Relaxed surfaces of Sr3AlN3 (P63/m)

Miller indices refer to the conventional cell with roughly a = 7.7 Å, c = 5.4 Å. A slab's termination, or an adsorbate's site, needn't be the most stable one. Unless it was free, the lattice is the bulk crystal's, which may come from another functional.

A (0001) slab (4 Al, 12 N and 12 Sr atoms), relaxed in r2SCAN:
28
Lattice="7.603 0 0 -3.8015 6.5844 0 0 0 23.4544" pbc="T T F"
Al 0 4.39 7.607
Sr 5.205 0.43 7.764
Sr 1.572 1.862 7.764
N -0.832 2.73 7.781
Sr 4.628 4.293 7.764
N 1.854 4.499 7.781
N -1.021 5.94 7.781
Al 3.802 2.195 10.34
N 4.893 0.705 10.358
N 1.965 1.994 10.358
Sr -0.811 2.388 10.388
N 4.546 3.885 10.358
Sr 2.139 4.687 10.388
Sr -1.327 6.093 10.388
Sr 5.129 0.492 13.066
Sr 1.663 1.897 13.066
N -0.745 2.699 13.097
Sr 4.613 4.196 13.066
Al 0 4.39 13.114
N 1.836 4.59 13.097
N -1.092 5.88 13.097
N 4.823 0.644 15.673
N 1.948 2.086 15.673
Sr -0.827 2.292 15.691
N 4.634 3.855 15.673
Sr 2.23 4.723 15.691
Sr -1.403 6.154 15.691
Al 3.802 2.195 15.847

A (10-12) slab (10 Al, 30 N and 30 Sr atoms), relaxed in r2SCAN:
70
Lattice="7.603 0 0 0 14.2215 0 0 0 28.195" pbc="T T F"
Sr 4.779 13.868 7.821
N 2.752 12.811 8.439
Al 3.777 11.338 8.719
N 5.614 11.61 8.735
Sr 2.334 4.724 8.759
Sr 0.739 11.498 8.812
N 4.547 3.98 9.182
Al 3.771 2.384 9.52
N 2.981 9.879 9.488
Sr 6.76 2.799 9.559
N 1.918 2.424 9.656
Sr 5.398 9.197 9.813
N 4.876 0.98 9.975
Sr 1.4 8.143 10.35
Sr 2.239 0.019 10.447
N 6.655 7.085 10.753
N 1.927 5.764 11.033
Sr 5.85 12.929 11.052
Sr 4.718 5.487 11.189
Al 0.082 5.618 11.151
N 0.666 12.215 11.356
N 6.922 4.054 11.795
Sr 2.954 10.877 11.944
Al 7.545 10.659 12.032
Sr 1.705 3.255 12.141
N 5.713 10.447 12.136
Sr 5.118 1.951 12.643
N 1.07 9.314 12.601
N 2.686 0.905 13.126
Sr 6.261 8.163 13.1
Sr 2.221 6.872 13.578
N 5.591 13.88 13.608
Al 3.751 13.727 13.68
Sr 0.755 13.578 13.755
N 4.609 6.107 13.891
N 2.994 12.17 14.304
Sr 6.848 4.698 14.44
Al 3.852 4.55 14.515
N 2.012 4.396 14.587
Sr 5.382 11.404 14.617
N 4.917 3.15 15.069
Sr 1.342 10.113 15.095
Sr 2.485 2.104 15.552
N 6.533 8.963 15.594
Sr 5.898 0.8 16.054
N 1.89 7.83 16.059
Al 0.058 7.617 16.163
Sr 4.649 7.399 16.251
N 0.681 0.001 16.401
N 6.937 6.061 16.839
Al 7.521 12.658 17.044
Sr 2.885 12.79 17.006
Sr 1.754 5.348 17.143
N 5.676 12.513 17.162
N 0.948 11.191 17.442
Sr 5.364 4.036 17.748
Sr 6.203 10.133 17.845
N 2.727 3.075 18.22
Sr 2.205 9.08 18.382
N 5.685 1.631 18.539
Sr 0.843 1.256 18.636
Al 3.832 1.67 18.675
N 4.622 8.398 18.708
N 3.056 0.075 19.013
Sr 6.864 6.778 19.383
Sr 5.269 13.552 19.436
N 1.989 6.666 19.46
Al 3.826 6.939 19.476
N 4.851 5.465 19.756
Sr 2.824 4.408 20.374
